Relaxed structures: Fm-3m MgO(100) on Fdd2 Sr3As4(010)

10 cells of MgO(100) on 2 of Sr3As4(010), with [011] along [001]; the film is strained by +1.1% and +0.5% in the plane and −0.2% along its normal. The learned potential PET-MAD placed the film on the substrate, for up to three pairs of terminations. DFT then relaxed up to 6 Å on each side of the interface, with the rest of the substrate held and the rest of the film rigid, and the same atoms of each slab alone.

The interface (40 As, 90 Mg, 90 O and 30 Sr atoms), relaxed in r2SCAN+rVV10:
250
Lattice="5.9836 0 0 0 14.8715 0 0 0 53.76" pbc="T T F"
As 4.449 4.974 6.791
As 1.458 12.41 6.791
Sr 1.485 3.936 6.888
Sr 4.477 11.372 6.888
As 2.946 1.295 8.009
As 5.938 8.73 8.009
As 5.949 6.245 8.279
As 2.958 13.681 8.279
Sr 2.995 7.372 8.356
Sr 0.003 14.808 8.356
As 1.413 2.442 9.623
As 4.405 9.878 9.623
Sr 4.375 3.7 9.699
Sr 1.383 11.135 9.699
Sr 2.82 0.04 11.207
Sr 5.812 7.476 11.207
As 2.868 6.129 11.276
As 5.86 13.565 11.276
As 4.502 2.44 12.644
As 1.51 9.876 12.644
Sr 1.504 3.718 12.686
As 4.502 4.996 12.728
Sr 4.495 11.154 12.686
As 1.51 12.432 12.728
As 2.882 1.277 14.112
As 5.874 8.713 14.112
Sr 2.841 7.404 14.169
Sr 5.833 14.84 14.169
Sr 4.337 3.686 15.676
As 1.387 4.995 15.732
Sr 1.345 11.122 15.676
As 4.378 12.431 15.732
As 0.014 1.278 17.116
As 3.006 8.714 17.116
Sr 3 0 17.159
As 3.006 6.158 17.201
Sr 0.008 7.436 17.159
As 0.014 13.593 17.201
As 4.378 2.441 18.585
Sr 1.345 3.75 18.642
As 1.387 9.877 18.585
Sr 4.337 11.186 18.642
Sr 5.833 0.032 20.149
Sr 2.841 7.468 20.149
As 5.874 6.159 20.205
As 2.882 13.595 20.205
As 1.51 2.44 21.589
Sr 4.495 3.718 21.631
As 4.502 9.876 21.589
Sr 1.504 11.154 21.631
As 1.51 4.996 21.674
As 4.502 12.432 21.674
As 5.858 1.302 23.034
As 2.871 8.722 23.034
Sr 5.806 7.369 23.135
Sr 2.819 14.815 23.078
Sr 1.357 3.718 24.643
Sr 4.375 11.163 24.583
As 1.442 12.414 24.688
As 4.397 4.979 24.754
Sr 0.027 0.019 25.932
As 3.004 1.159 25.924
Sr 3.009 7.519 25.985
As 5.976 8.628 26.03
As 2.993 13.569 26.298
As 5.94 6.133 26.374
As 4.468 9.975 27.436
As 1.493 2.306 27.502
Sr 4.401 3.417 27.531
Sr 1.393 11.055 27.51
O 1.021 11.744 30.026
Mg 2.441 1.374 30.102
O 4.033 2.908 30.09
O 3.975 5.804 30.235
O 1.01 8.803 30.249
Mg 5.415 10.233 30.174
Mg 2.505 13.288 30.24
O 3.989 14.767 30.222
Mg 5.51 1.353 30.28
Mg 2.441 4.352 30.309
O 0.992 5.843 30.305
Mg 2.484 7.311 30.332
Mg 5.474 7.319 30.256
O 3.962 11.779 30.284
Mg 5.456 13.262 30.269
O 0.974 14.721 30.257
O 0.953 2.901 30.366
Mg 5.518 4.392 30.406
O 3.963 8.744 30.386
Mg 2.542 10.229 30.375
O 2.495 1.373 32.336
O 2.473 13.253 32.343
O 5.486 13.251 32.344
Mg 0.998 14.751 32.337
Mg 3.968 14.761 32.329
O 5.462 1.367 32.36
Mg 0.997 2.838 32.386
Mg 3.973 2.841 32.361
O 2.5 4.336 32.378
O 5.459 4.345 32.409
Mg 0.992 5.84 32.4
Mg 3.976 5.834 32.387
O 2.478 7.304 32.405
O 5.482 7.303 32.389
Mg 0.974 8.802 32.365
Mg 3.996 8.787 32.4
O 2.47 10.298 32.389
O 5.489 10.299 32.351
Mg 0.983 11.77 32.358
Mg 3.987 11.777 32.357
O 3.978 14.744 34.446
O 0.988 14.75 34.447
Mg 2.486 1.359 34.454
Mg 5.472 1.358 34.455
O 0.989 2.846 34.462
O 3.978 2.845 34.462
Mg 2.487 4.335 34.468
Mg 5.471 4.335 34.472
O 0.989 5.82 34.474
O 3.978 5.827 34.474
Mg 2.481 7.315 34.473
Mg 5.478 7.311 34.472
O 0.985 8.803 34.465
O 3.982 8.806 34.467
Mg 2.481 10.292 34.464
Mg 5.479 10.294 34.459
O 0.986 11.78 34.458
O 3.981 11.778 34.455
Mg 2.483 13.262 34.45
Mg 5.476 13.265 34.45
O 2.483 1.364 36.553
O 5.475 1.364 36.553
Mg 0.987 2.851 36.553
Mg 3.979 2.851 36.553
O 2.483 4.338 36.553
O 5.475 4.338 36.553
Mg 0.987 5.825 36.553
Mg 3.979 5.825 36.553
O 2.483 7.313 36.553
O 5.475 7.313 36.553
Mg 0.987 8.8 36.553
Mg 3.979 8.8 36.553
O 2.483 10.287 36.553
O 5.475 10.287 36.553
Mg 0.987 11.774 36.553
Mg 3.979 11.774 36.553
O 2.483 13.261 36.553
O 5.475 13.261 36.553
Mg 0.987 14.748 36.553
Mg 3.979 14.748 36.553
Mg 2.483 1.364 38.641
Mg 5.475 1.364 38.641
O 0.987 2.851 38.641
O 3.979 2.851 38.641
Mg 2.483 4.338 38.641
Mg 5.475 4.338 38.641
O 0.987 5.825 38.641
O 3.979 5.825 38.641
Mg 2.483 7.313 38.641
Mg 5.475 7.313 38.641
O 0.987 8.8 38.641
O 3.979 8.8 38.641
Mg 2.483 10.287 38.641
Mg 5.475 10.287 38.641
O 0.987 11.774 38.641
O 3.979 11.774 38.641
Mg 2.483 13.261 38.641
Mg 5.475 13.261 38.641
O 0.987 14.748 38.641
O 3.979 14.748 38.641
O 2.483 1.364 40.729
O 5.475 1.364 40.729
Mg 0.987 2.851 40.729
Mg 3.979 2.851 40.729
O 2.483 4.338 40.729
O 5.475 4.338 40.729
Mg 0.987 5.825 40.729
Mg 3.979 5.825 40.729
O 2.483 7.313 40.729
O 5.475 7.313 40.729
Mg 0.987 8.8 40.729
Mg 3.979 8.8 40.729
O 2.483 10.287 40.729
O 5.475 10.287 40.729
Mg 0.987 11.774 40.729
Mg 3.979 11.774 40.729
O 2.483 13.261 40.729
O 5.475 13.261 40.729
Mg 0.987 14.748 40.729
Mg 3.979 14.748 40.729
Mg 2.481 1.364 42.819
Mg 5.473 1.364 42.819
O 0.985 2.851 42.803
O 3.977 2.851 42.803
Mg 2.481 4.338 42.819
Mg 5.473 4.338 42.819
O 0.985 5.825 42.803
O 3.977 5.825 42.803
Mg 2.481 7.312 42.819
Mg 5.473 7.312 42.819
O 0.985 8.799 42.803
O 3.977 8.799 42.803
Mg 2.481 10.287 42.819
Mg 5.473 10.287 42.819
O 0.985 11.774 42.803
O 3.977 11.774 42.803
Mg 2.481 13.261 42.819
Mg 5.473 13.261 42.819
O 0.985 14.748 42.803
O 3.977 14.748 42.803
O 2.48 1.363 44.888
O 5.472 1.363 44.888
Mg 0.985 2.851 44.906
Mg 3.977 2.851 44.906
O 2.48 4.338 44.888
O 5.472 4.338 44.888
Mg 0.985 5.825 44.906
Mg 3.977 5.825 44.906
O 2.48 7.312 44.888
O 5.472 7.312 44.888
Mg 0.985 8.8 44.906
Mg 3.977 8.8 44.906
O 2.48 10.286 44.888
O 5.472 10.286 44.888
Mg 0.985 11.774 44.906
Mg 3.977 11.774 44.906
O 2.48 13.261 44.888
O 5.472 13.261 44.888
Mg 0.985 14.748 44.906
Mg 3.977 14.748 44.906
Mg 2.481 1.364 46.985
Mg 5.473 1.364 46.985
O 0.985 2.851 47.004
O 3.977 2.851 47.004
Mg 2.481 4.338 46.985
Mg 5.473 4.338 46.985
O 0.985 5.825 47.004
O 3.977 5.825 47.004
Mg 2.481 7.312 46.985
Mg 5.473 7.312 46.985
O 0.985 8.8 47.004
O 3.977 8.8 47.004
Mg 2.481 10.287 46.985
Mg 5.473 10.287 46.985
O 0.985 11.774 47.004
O 3.977 11.774 47.004
Mg 2.481 13.261 46.985
Mg 5.473 13.261 46.985
O 0.985 14.748 47.004
O 3.977 14.748 47.004

The strained slab of Fm-3m MgO(100) alone (90 Mg and 90 O atoms), relaxed in r2SCAN+rVV10:
180
Lattice="5.9836 0 0 0 14.8715 0 0 0 30.24" pbc="T T F"
O 0.987 2.851 6.735
O 3.978 2.851 6.735
O 0.987 5.825 6.735
O 3.978 5.825 6.735
O 0.987 8.8 6.735
O 3.978 8.8 6.735
O 0.987 11.774 6.735
O 3.978 11.774 6.735
O 0.987 14.748 6.735
O 3.978 14.748 6.735
Mg 2.482 1.364 6.776
Mg 5.474 1.364 6.776
Mg 2.482 4.338 6.776
Mg 5.474 4.338 6.776
Mg 2.482 7.313 6.776
Mg 5.474 7.313 6.776
Mg 2.482 10.287 6.776
Mg 5.474 10.287 6.776
Mg 2.482 13.261 6.776
Mg 5.474 13.261 6.776
Mg 0.987 2.851 8.846
Mg 3.978 2.851 8.846
Mg 0.987 5.825 8.846
Mg 3.978 5.825 8.846
Mg 0.987 8.8 8.846
Mg 3.978 8.8 8.846
Mg 0.987 11.774 8.846
Mg 3.978 11.774 8.846
Mg 0.987 14.748 8.846
Mg 3.978 14.748 8.846
O 2.483 1.364 8.853
O 5.474 1.364 8.853
O 2.483 4.338 8.853
O 5.474 4.338 8.853
O 2.483 7.313 8.853
O 5.474 7.313 8.853
O 2.483 10.287 8.853
O 5.474 10.287 8.853
O 2.483 13.261 8.853
O 5.474 13.261 8.853
Mg 2.483 1.364 10.941
Mg 5.474 1.364 10.941
O 0.987 2.851 10.941
O 3.979 2.851 10.941
Mg 2.483 4.338 10.941
Mg 5.474 4.338 10.941
O 0.987 5.825 10.941
O 3.979 5.825 10.941
Mg 2.483 7.313 10.941
Mg 5.474 7.313 10.941
O 0.987 8.8 10.941
O 3.979 8.8 10.941
Mg 2.483 10.287 10.941
Mg 5.474 10.287 10.941
O 0.987 11.774 10.941
O 3.979 11.774 10.941
Mg 2.483 13.261 10.941
Mg 5.474 13.261 10.941
O 0.987 14.748 10.941
O 3.979 14.748 10.941
O 2.483 1.364 13.032
O 5.475 1.364 13.032
Mg 0.987 2.851 13.032
Mg 3.979 2.851 13.032
O 2.483 4.338 13.032
O 5.475 4.338 13.032
Mg 0.987 5.825 13.032
Mg 3.979 5.825 13.032
O 2.483 7.313 13.032
O 5.475 7.313 13.032
Mg 0.987 8.8 13.032
Mg 3.979 8.8 13.032
O 2.483 10.287 13.032
O 5.475 10.287 13.032
Mg 0.987 11.774 13.032
Mg 3.979 11.774 13.032
O 2.483 13.261 13.032
O 5.475 13.261 13.032
Mg 0.987 14.748 13.032
Mg 3.979 14.748 13.032
Mg 2.483 1.364 15.12
Mg 5.475 1.364 15.12
O 0.987 2.851 15.12
O 3.979 2.851 15.12
Mg 2.483 4.338 15.12
Mg 5.475 4.338 15.12
O 0.987 5.825 15.12
O 3.979 5.825 15.12
Mg 2.483 7.313 15.12
Mg 5.475 7.313 15.12
O 0.987 8.8 15.12
O 3.979 8.8 15.12
Mg 2.483 10.287 15.12
Mg 5.475 10.287 15.12
O 0.987 11.774 15.12
O 3.979 11.774 15.12
Mg 2.483 13.261 15.12
Mg 5.475 13.261 15.12
O 0.987 14.748 15.12
O 3.979 14.748 15.12
O 2.483 1.364 17.208
O 5.475 1.364 17.208
Mg 0.987 2.851 17.208
Mg 3.979 2.851 17.208
O 2.483 4.338 17.208
O 5.475 4.338 17.208
Mg 0.987 5.825 17.208
Mg 3.979 5.825 17.208
O 2.483 7.313 17.208
O 5.475 7.313 17.208
Mg 0.987 8.8 17.208
Mg 3.979 8.8 17.208
O 2.483 10.287 17.208
O 5.475 10.287 17.208
Mg 0.987 11.774 17.208
Mg 3.979 11.774 17.208
O 2.483 13.261 17.208
O 5.475 13.261 17.208
Mg 0.987 14.748 17.208
Mg 3.979 14.748 17.208
Mg 2.48 1.364 19.299
Mg 5.472 1.364 19.299
O 0.985 2.851 19.282
O 3.977 2.851 19.282
Mg 2.48 4.338 19.299
Mg 5.472 4.338 19.299
O 0.985 5.825 19.282
O 3.977 5.825 19.282
Mg 2.48 7.312 19.299
Mg 5.472 7.312 19.299
O 0.985 8.799 19.282
O 3.977 8.799 19.282
Mg 2.48 10.287 19.299
Mg 5.472 10.287 19.299
O 0.985 11.774 19.282
O 3.977 11.774 19.282
Mg 2.48 13.261 19.299
Mg 5.472 13.261 19.299
O 0.985 14.748 19.282
O 3.977 14.748 19.282
O 2.48 1.363 21.367
O 5.472 1.363 21.367
Mg 0.985 2.851 21.385
Mg 3.976 2.851 21.385
O 2.48 4.338 21.367
O 5.472 4.338 21.367
Mg 0.985 5.825 21.385
Mg 3.976 5.825 21.385
O 2.48 7.312 21.367
O 5.472 7.312 21.367
Mg 0.985 8.8 21.385
Mg 3.976 8.8 21.385
O 2.48 10.286 21.367
O 5.472 10.286 21.367
Mg 0.985 11.774 21.385
Mg 3.976 11.774 21.385
O 2.48 13.261 21.367
O 5.472 13.261 21.367
Mg 0.985 14.748 21.385
Mg 3.976 14.748 21.385
Mg 2.48 1.364 23.465
Mg 5.472 1.364 23.465
O 0.985 2.851 23.483
O 3.977 2.851 23.483
Mg 2.48 4.338 23.465
Mg 5.472 4.338 23.465
O 0.985 5.825 23.483
O 3.977 5.825 23.483
Mg 2.48 7.312 23.465
Mg 5.472 7.312 23.465
O 0.985 8.8 23.483
O 3.977 8.8 23.483
Mg 2.48 10.287 23.465
Mg 5.472 10.287 23.465
O 0.985 11.774 23.483
O 3.977 11.774 23.483
Mg 2.48 13.261 23.465
Mg 5.472 13.261 23.465
O 0.985 14.748 23.483
O 3.977 14.748 23.483
